Relaxed point defects in Gd2Ge2O7 (Fd-3m)

Each is one defect in a periodic cell, named by the atoms that it adds and removes. Nearby atoms may have rearranged, and its site needn't be the most stable one. Unless it was free, the lattice is the bulk crystal's, which may come from another functional.

One O vacancy (Gd16Ge16O55), relaxed in r2SCAN:
87
Lattice="0 10.0051 0 10.0051 0 0 0 0 -10.0051" pbc="T T T"
Gd 7.495 2.496 -9.999
Gd 0.017 4.984 -10.001
Ge 4.999 4.991 -9.993
Gd 2.496 7.512 -10.003
Ge 2.502 2.411 -9.915
O 8.731 8.753 -9.27
O 3.779 3.713 -9.195
O 6.19 1.251 -8.754
O 9.235 1.251 -8.754
O 1.252 6.253 -8.754
O 4.247 6.253 -8.754
O 8.264 6.253 -8.754
O 6.267 8.238 -8.764
O 1.211 9.231 -8.789
O 1.211 3.275 -8.72
O 6.267 4.268 -8.745
O 3.779 8.793 -8.314
O 8.731 3.753 -8.239
Ge 2.502 0.09 -7.594
Gd 7.495 0.006 -7.51
Ge 9.977 2.518 -7.487
Gd 2.496 4.995 -7.506
Ge 7.513 5.028 -7.498
Gd 0.017 7.523 -7.508
Ge 4.999 7.515 -7.515
Gd 5.108 2.576 -7.429
O 6.248 6.264 -6.755
O 1.211 1.285 -6.73
O 3.779 0.81 -6.292
O 8.731 1.766 -6.252
O 3.749 6.772 -6.264
O 1.773 8.793 -6.292
O 5.745 8.77 -6.269
O 8.749 8.766 -6.264
O 0.736 3.772 -6.233
O 3.751 3.768 -6.237
O 6.755 3.769 -6.236
O 8.752 5.763 -6.246
O 1.25 6.271 -5.755
O 6.267 1.26 -5.737
Gd 0.017 0.004 -5.021
Ge 4.999 0.012 -5.014
Gd 2.496 2.499 -5.01
Ge 7.513 2.507 -4.977
Ge 0.004 5.011 -4.994
Gd 4.976 5.027 -4.978
Ge 2.497 7.529 -5.028
Gd 7.506 7.51 -5.009
O 3.749 8.765 -4.271
O 8.752 3.759 -4.242
O 1.252 1.251 -3.752
O 4.247 1.251 -3.752
O 8.264 1.251 -3.752
O 3.248 6.253 -3.752
O 6.267 6.253 -3.752
O 9.259 6.253 -3.752
O 1.25 8.256 -3.77
O 6.248 9.257 -3.763
O 6.248 3.25 -3.741
O 1.25 4.25 -3.734
O 8.752 8.747 -3.262
O 3.749 3.741 -3.233
Gd 2.496 0.002 -2.493
Gd 0.017 2.498 -2.483
Ge 4.999 2.49 -2.49
Ge 2.497 4.977 -2.476
Gd 7.506 4.997 -2.495
Ge 0.004 7.496 -2.509
Gd 4.976 7.48 -2.525
Ge 7.513 9.999 -2.527
O 6.267 1.241 -1.767
O 1.25 6.235 -1.749
O 8.731 0.735 -1.252
O 8.752 6.743 -1.258
O 0.736 8.734 -1.271
O 3.751 8.738 -1.267
O 6.755 8.737 -1.268
O 3.779 1.691 -1.212
O 1.773 3.713 -1.212
O 5.745 3.736 -1.235
O 8.749 3.741 -1.239
O 3.749 5.734 -1.24
O 1.211 1.216 -0.774
O 6.248 6.242 -0.748
Gd 5.108 9.93 -0.075
Ge 7.513 7.478 -0.006
Ge 9.977 9.989 -0.016
